Relaxed structures from a DFT study of an O vacancy near the interface of amorphous HfO2 on amorphous InGaZn4O7

They can include metastable forms and reference structures, such as a clean host or a free molecule. Learned potentials proposed many of the starting structures, and made any amorphous part.

A periodic cell (Ga22Hf80In22O313Zn88, charge +2), relaxed in HSE06:
525
Lattice="11 11 0 -11 11 0 0 0 26.5684" pbc="T T T"
O -6.684 8.608 0.142
O 4.4 8.653 0.246
O -0.032 7.153 0.526
In 2.299 13.521 0.48
O -0.038 17.955 0.5
O 2.961 6.545 0.63
O 2.92 17.391 0.556
O 6.886 8.868 0.821
O -1.309 9.775 0.829
In 1.441 2.483 0.887
O -1.24 20.365 0.922
O -4.295 8.906 0.97
Zn -3.644 17.971 1.047
Zn -3.746 7.021 1.072
Zn 0.153 21.739 1.066
O 1.401 15.226 1.248
O -4.925 5.46 1.262
O -4.902 16.486 1.285
O 1.354 4.481 1.427
Zn -8.224 8.273 1.412
Zn -5.159 12.771 1.379
O -9.159 9.918 1.487
O -5.851 10.952 1.545
Zn 6.203 12.573 1.503
Zn 2.888 8.343 1.555
O 5.268 10.85 1.586
O 1.897 9.922 1.709
In 8.065 10.328 1.676
In -3.14 10.483 1.663
Zn 4.321 5.973 1.934
O -0.135 1.522 2.049
Zn 4.335 16.994 1.953
Zn -0.85 7.473 2.219
Zn -7.697 10.989 2.175
Zn 3.441 10.985 2.233
O -3.218 12.546 2.243
Zn -0.829 18.718 2.175
Zn 0.104 10.184 2.298
O 2.773 12.81 2.381
O 5.521 14.058 2.399
O 7.924 12.178 2.542
O -8.401 12.796 2.494
O -5.738 14.194 2.513
O -2.604 6.945 2.649
Zn -5.5 9.043 2.565
Zn 5.588 9.018 2.558
O -0.295 12.112 2.59
Ga -1.651 13.282 2.591
O -2.547 17.931 2.648
Zn -4.09 4.36 2.664
O -2.119 3.995 2.759
Ga -1.667 2.266 2.879
O 4.281 7.696 2.916
O -6.866 7.755 2.868
Zn -4.491 15.54 2.867
Zn 0.707 15.6 2.971
O -1.219 14.909 3.119
Zn 1.504 5.06 3.216
O 3.487 5.333 3.634
O 7.092 9.768 3.605
O -3.953 9.935 3.593
Zn 1.23 12.662 3.614
In 3.842 14.213 3.632
O 0.094 17.408 3.64
Zn 1.001 1.756 3.746
O 0.158 6.348 3.714
O -0.659 8.949 3.653
O 3.767 16.281 3.678
In -7.299 14.115 3.782
O 4.131 10.435 4.03
O -7.024 10.538 4.037
O -0.766 20.07 3.955
In -2.009 5.644 4.177
In -1.946 16.661 4.191
O 1.7 14.45 4.299
Zn -5.234 11.185 4.404
Zn 5.885 11.179 4.378
O 1.722 3.459 4.467
O -0.959 1.798 4.591
O -3.953 4.854 4.609
Ga 3.639 6.962 4.647
O 2.241 8.304 4.586
O -3.83 15.737 4.595
Ga 3.616 17.901 4.619
O 2.194 19.269 4.612
Ga 0.451 7.894 4.715
Zn -2.574 8.989 4.686
Zn 8.283 8.788 4.755
Zn 10.222 10.853 4.78
Ga 0.422 18.85 4.753
O 5.062 13.049 4.976
O -5.946 13.05 5.045
O -9.707 11.228 5.135
O 1.519 11.336 5.062
Ga -8.257 9.939 5.186
Ga 2.824 9.982 5.172
Zn 6.385 14.343 5.52
O -2.672 7.228 5.623
Zn -4.574 14.279 5.585
O 5.082 7.321 5.736
O -5.951 7.373 5.698
O -2.73 18.117 5.701
Zn 1.121 15.636 5.784
Zn 1.035 4.685 5.908
O -0.969 4.93 5.896
Zn -4.465 6.161 6.042
O -2.107 10.37 6.042
O -0.907 15.994 5.957
O 8.915 10.303 6.137
Zn -1.394 3.028 6.154
O 2.416 6.064 6.249
O 2.435 17.034 6.217
Zn -4.451 17.103 6.166
O -4.982 10.836 6.392
O 6.065 10.828 6.369
O 0.119 7.931 6.514
Ga 1.199 1.343 6.65
Ga 1.235 12.293 6.6
Zn -1.441 14.266 6.59
O 0.113 18.883 6.568
Zn -5.626 8.955 6.742
Zn 4.707 12.299 6.731
O -3.128 13.38 6.723
O 7.809 13.38 6.735
Zn 5.384 8.954 6.76
Zn -6.32 12.267 6.779
O 0.514 3 6.947
O -7.7 9.45 6.911
O 3.36 9.475 6.897
Ga -3.265 11.437 6.918
O 0.495 13.958 6.87
O -5.605 15.491 6.885
O 5.39 15.489 6.903
Ga 7.73 11.476 6.958
Zn -0.77 9.602 7.222
In -1.522 6.595 7.309
O -8.139 12.095 7.4
O 2.899 12.132 7.42
In -1.499 17.595 7.381
Zn -0.672 20.538 7.437
Zn 3.724 5.293 7.498
Zn 2.022 7.67 7.524
Zn 3.741 16.284 7.483
Zn 2.033 18.659 7.519
O 0.051 0.356 7.699
O 0.155 11.289 7.689
O -3.349 5.542 7.973
O -3.349 16.49 8.012
O -4.636 8.348 8.352
O 6.384 8.323 8.367
In 6.604 14.668 8.434
Ga -8.333 10.445 8.477
Ga 2.711 10.462 8.472
O -5.76 13.018 8.502
O 5.29 13.009 8.477
In -4.49 14.69 8.52
Zn 0.663 3.908 8.73
O -0.297 5.595 8.724
O -1.57 8.427 8.679
O -3.29 11.274 8.737
Zn 0.73 14.892 8.712
O 3.527 6.886 8.844
O 1.516 9.084 8.823
O 7.736 11.247 8.762
O -0.32 16.522 8.756
O 3.48 17.907 8.841
O -1.576 19.369 8.768
O 1.38 20.131 8.774
O 2.642 4.15 8.899
O 2.662 15.146 8.889
Zn -7.686 13.344 9.223
Zn 3.371 13.341 9.188
Ga 0.245 0.935 9.446
Ga 0.286 11.918 9.42
Zn -6.344 8.348 9.456
Zn 4.658 8.352 9.473
In -4.23 6.466 9.601
O -6.813 10.239 9.602
O 4.23 10.249 9.605
Zn -5.249 11.515 9.599
Zn 5.771 11.537 9.618
In -4.224 17.475 9.634
O -0.284 2.61 9.826
In 7.735 9.348 9.814
In -3.26 9.35 9.758
O -8.952 11.77 9.825
O 2.079 11.772 9.831
O -0.271 13.597 9.765
O -5.626 15.908 10.047
O 5.372 15.917 10.03
In -0.053 8.942 10.213
In -0.036 19.952 10.347
O -0.852 10.882 10.365
O 10.133 10.879 10.398
Zn -2.742 12.346 10.434
Zn 8.269 12.367 10.441
O -3.634 14.119 10.433
O 7.385 14.138 10.404
In 3.313 5.523 10.453
Ga -0.7 5.935 10.458
In 3.327 16.523 10.451
Ga -0.7 16.912 10.481
O -4.924 7.989 10.842
O -2.548 6.13 10.87
O 6.082 7.997 10.87
O -2.549 17.122 10.895
O 0.532 7.155 11.048
O -6.923 13.086 11.047
O 4.106 13.101 11.031
O -4.088 10.973 11.072
O 6.932 10.989 11.101
O 0.547 18.119 11.069
O -2.051 8.869 11.445
Zn -5.424 14.33 11.403
Zn 5.585 14.372 11.371
In -7.666 10.983 11.537
In 3.351 10.995 11.534
O -2.045 19.869 11.501
Zn -2.556 4.287 11.633
O -0.558 4.577 11.716
Zn -0.223 13.62 11.734
Zn -2.566 15.275 11.654
O -0.568 15.547 11.726
Zn -0.223 2.645 11.78
O -9.4 9.798 11.921
O 1.619 9.835 11.932
O 2.314 4.606 12.067
O 3.712 6.933 12.054
O 2.32 15.623 12.07
O 3.727 17.927 12.057
Zn 2.048 7.981 12.158
Zn -1.544 10.612 12.211
Zn 2.074 18.953 12.184
Zn 9.417 10.635 12.252
O -1.907 12.603 12.278
O 9.092 12.618 12.296
Zn -8.249 13.678 12.409
Zn 2.766 13.69 12.375
Zn -2.68 7.407 12.531
Ga -5.814 7.959 12.543
Ga 5.169 7.963 12.579
O -6.283 9.741 12.583
O 4.727 9.751 12.587
Zn -2.695 18.397 12.566
Zn -4.62 10.786 12.923
O 1.038 12.849 12.943
O 1.026 1.838 12.98
Zn 6.377 10.804 12.951
Zn 0.549 5.472 13.089
Zn 0.561 16.456 13.084
O -5.855 15.022 13.176
O 5.162 15.038 13.177
O 6.541 7.041 13.433
O -4.442 7.061 13.414
O -7.28 11.942 13.456
O 3.742 11.956 13.456
O -2.805 4.124 13.557
Zn 3.488 5.125 13.597
O -2.824 15.106 13.572
Zn 3.484 16.117 13.645
Zn -9.956 10.871 13.709
Zn 1.053 10.874 13.666
O 1.39 7.14 13.77
O -4.462 12.623 13.755
O 6.549 12.639 13.789
Ga -2.73 13.274 13.846
O 1.398 18.126 13.787
O -1.447 6.684 13.886
O -0.801 9.989 13.867
Ga 8.273 13.296 13.856
O -1.446 17.669 13.898
O -0.796 20.983 13.888
Zn -4.49 5.12 13.961
Zn -4.513 16.096 13.994
Zn -0.251 8.147 14.338
O -3.83 9.612 14.284
O 7.17 9.61 14.298
Zn -0.249 19.13 14.347
O 2.955 3.204 14.42
O 2.965 14.219 14.372
O -0.07 4.286 14.65
Zn -6.925 10.265 14.61
Zn 4.073 10.277 14.603
O -0.074 15.276 14.64
O -6.485 8.22 14.742
O 4.512 8.222 14.729
Hf -6.19 13.235 14.671
Hf 4.812 13.259 14.68
O -8.82 9.737 14.901
O 2.179 9.732 14.882
Hf 1.144 13.705 14.948
Hf 1.126 2.695 14.984
O -1.72 12.535 15.184
O 9.305 12.552 15.182
Hf -1.715 5.291 15.357
O 3.116 5.767 15.401
Hf 2.572 7.721 15.418
Hf 8.743 10.337 15.391
Hf -2.26 10.362 15.366
Hf -1.724 16.263 15.359
Hf 2.582 18.725 15.433
Hf -4.488 7.875 15.519
Hf 6.5 7.862 15.539
O 3.098 16.769 15.474
O -3.731 5.923 15.607
O -10.026 11.869 15.616
O 0.967 11.878 15.574
O -3.732 16.913 15.624
O -6.232 11.706 16.025
O 4.775 11.711 16.015
O -5.88 14.777 16.022
O -2.538 8.375 16.128
O 5.087 14.784 16.069
O -2.532 19.367 16.131
O -2.807 3.801 16.235
O 0.639 7.949 16.166
O 0.646 18.956 16.171
O -2.817 14.779 16.254
O -0.75 10.006 16.592
O -3.478 11.479 16.558
O 7.55 11.475 16.575
O -0.743 21.014 16.633
O 1.812 3.313 16.811
Hf 1.306 10.286 16.829
O 1.834 14.321 16.77
Hf -9.69 10.284 16.881
O -5.596 6.586 17.024
O 5.382 6.596 17.019
O -5.119 9.125 17.015
O 5.859 9.121 17.021
Hf 3.385 4.607 17.052
O -1.186 17.035 17.144
O -1.187 6.056 17.154
O -8.093 8.772 17.201
O 2.888 8.784 17.181
Hf -2.297 13.082 17.247
Hf 8.74 13.098 17.197
Hf 3.382 15.641 17.161
Hf -4.415 4.744 17.37
Hf -4.415 15.739 17.38
Hf -0.923 8.075 17.465
Hf -0.902 19.051 17.472
Hf -5.158 11.092 17.673
Hf 5.834 11.085 17.665
O -0.757 3.533 18.045
O 1.974 11.688 18.037
O -9.09 11.712 18.113
O -0.766 14.502 18.078
O 2.945 6.212 18.222
Hf -6.497 7.95 18.183
Hf 4.449 7.956 18.185
O -0.888 1.058 18.332
O -0.851 12.028 18.258
O 7.237 13.856 18.303
Hf 0.927 13.285 18.446
O -3.737 13.918 18.386
O 3.003 17.252 18.375
Hf 0.89 2.324 18.533
O -6.143 15.267 18.466
O 4.899 15.298 18.531
O 0.309 9.45 18.631
O 0.332 20.398 18.654
O -3.321 5.831 18.776
O -3.332 16.841 18.755
O -2.242 19.69 18.932
O -2.241 8.677 18.969
O -6.284 9.902 18.963
O 4.694 9.91 18.966
O -3.49 11.344 19.022
O 7.453 11.254 19.043
O 2.33 14.808 19.145
O 2.309 3.794 19.21
Hf -1.459 5.098 19.177
O -5.931 12.499 19.209
O 5.113 12.505 19.232
Hf -1.469 16.083 19.177
O 0.323 6.934 19.373
O 0.297 17.863 19.353
Hf -1.626 10.64 19.572
Hf 9.326 10.63 19.593
O 5.646 7.439 19.805
O -5.372 7.462 19.861
Hf 1.91 5.725 19.98
Hf -6.829 14.222 20.055
Hf 4.169 14.271 20.125
Hf 1.84 16.659 20.084
O -2.353 3.624 20.35
Hf -3.339 7.681 20.332
Hf 7.653 7.673 20.251
Hf 1.085 8.825 20.331
Hf 7.169 12.993 20.256
O 0.655 12.909 20.417
Hf -3.787 12.993 20.371
Hf 1.02 19.741 20.386
O 0.576 2.019 20.549
O 2.839 7.641 20.452
O -2.345 14.651 20.484
O -8.63 10.266 20.614
Hf -6.67 10.974 20.558
Hf 4.347 11.001 20.561
O -0.004 4.721 20.676
O 2.398 10.357 20.659
O -0.052 15.64 20.691
O 2.675 18.521 20.758
O 8.916 12.132 20.887
O -1.983 12.163 20.874
O -2.009 17.406 20.882
O -2.024 6.382 21.013
O -0.138 10.356 21.047
O 3.586 5.052 21.114
O 5.912 14.406 21.124
O -5.118 14.462 21.07
O -0.17 21.336 21.078
O -7.724 12.661 21.17
O 3.334 12.707 21.155
O -2.664 9.547 21.329
O 8.32 9.496 21.321
O 3.419 15.865 21.287
O -4.864 11.507 21.42
O 6.158 11.537 21.478
Hf -0.84 13.745 21.504
Hf -1.053 2.744 21.603
Hf 4.666 7.414 21.608
Hf -6.329 7.377 21.708
Hf -9.479 11.694 21.818
O -6.276 9.448 21.865
O 4.754 9.453 21.867
Hf 1.595 11.806 21.924
O 6.692 7.914 22.142
O 0.026 8.071 22.07
O -0.095 18.942 22.075
O 1.505 6.074 22.248
O -4.287 7.978 22.198
Hf -0.542 5.939 22.315
O 1.304 16.838 22.331
Hf -0.846 16.879 22.43
O -5.261 5.879 22.629
O 5.536 5.875 22.715
Hf -4.435 10.032 22.729
Hf 6.632 10.007 22.673
O -3.383 13.405 22.732
O 1.32 13.959 22.69
Hf -1.153 9.949 22.827
O 7.893 13.602 22.795
Hf -4.46 15.078 22.92
Hf -1.097 20.772 22.894
O -0.17 1.277 22.979
O -9.574 9.74 23.043
O -0.239 12.082 23.027
Hf 6.399 15.022 23.029
O 1.858 3.446 23.13
O -0.677 4.081 23.13
Hf 3.14 4.841 23.123
O 1.568 9.87 23.104
O -0.914 14.933 23.198
Hf 2.574 15.38 23.198
O 3.548 7.407 23.325
O -2.86 16.534 23.297
O -7.397 7.539 23.388
O 4.361 14.438 23.438
Hf 1.555 18.644 23.445
Hf 1.564 7.838 23.484
O -2.774 10.878 23.637
O 8.319 10.855 23.596
O -6.341 14.477 23.641
O 2.746 11.999 23.728
O -2.116 8.218 23.768
O -8.704 12.009 23.761
O -3.026 5.224 23.85
O -2.273 19.268 23.87
Hf -3.923 7.045 24.113
Hf 6.999 7.066 24.067
O 5.848 11.404 24.239
O -5.313 11.538 24.226
O -0.12 17.694 24.407
Hf 0.625 2.537 24.486
O 0.045 6.796 24.484
O 5.902 8.784 24.537
O -4.963 8.854 24.547
Hf 0.094 13.685 24.529
Hf 7.827 12.509 24.623
Hf 4.423 12.779 24.64
Hf -3.462 12.533 24.662
O 2.367 16.879 24.664
O -0.282 9.822 24.844
Hf -7.007 12.858 24.797
O -0.324 20.65 24.83
Zn -1.719 4.267 24.867
O 2.55 5.78 24.855
O 6.391 14.017 24.924
Hf -9.242 10.421 25.008
Hf 1.966 10.593 25.006
O -3.791 14.646 24.972
O 1.854 14.548 25.144
O -1.519 2.336 25.18
O -5.474 6.068 25.244
Zn -2.218 15.791 25.188
O 5.556 6.124 25.301
O 2.205 8.572 25.287
O 2.046 19.425 25.279
Hf -7.12 7.187 25.433
Hf 3.952 7.303 25.448
O -1.589 12.79 25.381
Hf -1.159 8.094 25.611
O 2.437 2.847 25.681
O 0.104 4.177 25.684
O -7.387 11.007 25.717
Hf -1.145 19.006 25.662
O 3.771 11.104 25.84
O -0.522 15.252 25.79
O -2.763 17.688 25.843
O -2.815 7.064 25.925
O 0.747 0.896 26.04
O 0.982 12.131 25.989
Hf -5.5 10.139 26.092
Hf 5.622 10.126 26.141
Zn -0.884 11.225 26.175
Zn -5.194 15.361 26.215
Hf 1.07 16.465 26.25
O -5.8 13.51 26.256
Zn 5.559 15.337 26.294
Hf 1.17 5.698 26.382
O -3.784 11.332 26.353
O 4.247 13.796 26.365
O 7.209 11.548 26.477
